Relaxed structures: P21/m Bi2In4S9(001) on I-42d CuInSe2(110)

2 cells of Bi2In4S9(001) on 2 of CuInSe2(110), with [010] along [1-10]; the film is strained by +4.4% and +4.2% in the plane and −3.0% along its normal. The learned potential PET-MAD placed the film on the substrate, for up to three pairs of terminations. DFT then relaxed up to 6 Å on each side of the interface, with the rest of the substrate held and the rest of the film rigid, and the same atoms of each slab alone.

The strained slab of P21/m Bi2In4S9(001) alone (16 Bi, 32 In and 72 S atoms), relaxed in r2SCAN+rVV10:
120
Lattice="4.7131 6.689 0 -9.4933 6.689 0 0 0 50.4" pbc="T T F"
Bi -4.967 7.858 7.532
Bi -2.611 11.202 7.533
S -4.826 5.255 7.904
S -2.469 8.599 7.903
S -5.561 8.276 9.862
S -3.204 11.621 9.863
In -5.315 5.601 10.666
S -2.792 6.325 10.707
In -2.959 8.945 10.666
S -0.436 9.67 10.707
S -6.255 6.265 12.845
S -3.899 9.61 12.845
In -1.953 5.734 12.919
In 0.404 9.079 12.919
S -2.025 3.282 13.42
S 0.332 6.627 13.42
In -5.107 7.957 14.418
S -7.218 9.481 14.377
In -2.751 11.302 14.418
S -4.862 12.826 14.376
S -3.043 6.509 15.01
S -0.686 9.854 15.01
In -2.853 3.864 15.86
In -0.496 7.208 15.86
Bi 0.835 1.345 16.088
Bi 3.191 4.69 16.088
S -6.561 6.485 16.337
S -4.205 9.829 16.337
S -0.41 4.625 16.581
S 1.947 7.969 16.581
S -3.771 4.545 18.121
S -1.414 7.889 18.121
S -7.111 9.372 18.36
S -4.754 12.716 18.36
Bi -5 7.834 18.616
Bi -2.643 11.179 18.616
In -1.324 5.309 18.84
In 1.033 8.653 18.84
S -1.244 2.727 19.802
S 1.113 6.071 19.802
In 0.85 1.269 20.248
In 3.207 4.613 20.248
S -6.468 6.399 20.338
S -4.111 9.744 20.338
S -2.285 5.991 21.199
S 0.072 9.336 21.199
S -7.411 9.593 21.785
S -5.055 12.938 21.785
In -2.429 3.59 21.901
In -0.072 6.934 21.901
Bi -4.914 7.797 23.629
Bi -2.557 11.142 23.629
S -4.564 5.061 23.919
S -2.207 8.405 23.919
S -1.375 2.818 23.968
In 1.102 3.568 23.986
S 0.982 6.163 23.968
In 3.459 6.912 23.986
S -7.746 7.335 24.199
S -5.39 10.68 24.199
S -4.878 7.796 26.183
S -2.522 11.14 26.183
In -4.249 4.872 26.415
S -1.765 5.619 26.439
In -1.893 8.217 26.415
S 0.591 8.964 26.439
S 1.414 3.388 26.479
S 3.771 6.732 26.479
Bi -7.73 7.331 26.751
Bi -5.374 10.676 26.751
In -0.716 4.857 28.514
In 1.64 8.202 28.514
S -5.221 5.539 28.621
S -2.865 8.883 28.621
S -0.853 2.455 29.209
S 1.503 5.799 29.209
S -6.164 8.735 30.073
S -3.808 12.079 30.073
In -3.99 7.172 30.157
In -1.634 10.517 30.157
S -1.893 5.719 30.614
S 0.463 9.064 30.614
In -1.815 3.133 31.57
In 0.541 6.478 31.57
Bi -7.621 7.303 31.798
Bi -5.265 10.648 31.798
S -5.524 5.754 32.047
S -3.167 9.098 32.047
S 0.628 3.894 32.291
S 2.984 7.238 32.291
S -2.733 3.814 33.831
S -0.376 7.158 33.831
S -6.073 8.641 34.07
S -3.717 11.985 34.07
Bi -3.962 7.103 34.326
Bi -1.606 10.448 34.326
In -0.287 4.578 34.55
In 2.07 7.922 34.55
S -0.206 1.996 35.512
S 2.15 5.34 35.512
S -5.452 5.677 36.028
In -7.586 7.206 36.012
S -3.095 9.021 36.028
In -5.229 10.55 36.012
S -1.237 5.243 36.968
S 1.12 8.588 36.968
In -1.349 2.82 37.559
In 1.007 6.164 37.559
S -6.43 8.892 37.562
S -4.073 12.236 37.562
S -0.439 2.167 39.709
S 1.917 5.512 39.709
In -7.4 9.573 39.749
In -5.043 12.917 39.749
S -7.17 6.91 40.535
S -4.814 10.254 40.535
S 1.59 3.248 42.489
S 3.946 6.592 42.489
Bi -7.78 7.345 42.881
Bi -5.423 10.689 42.881
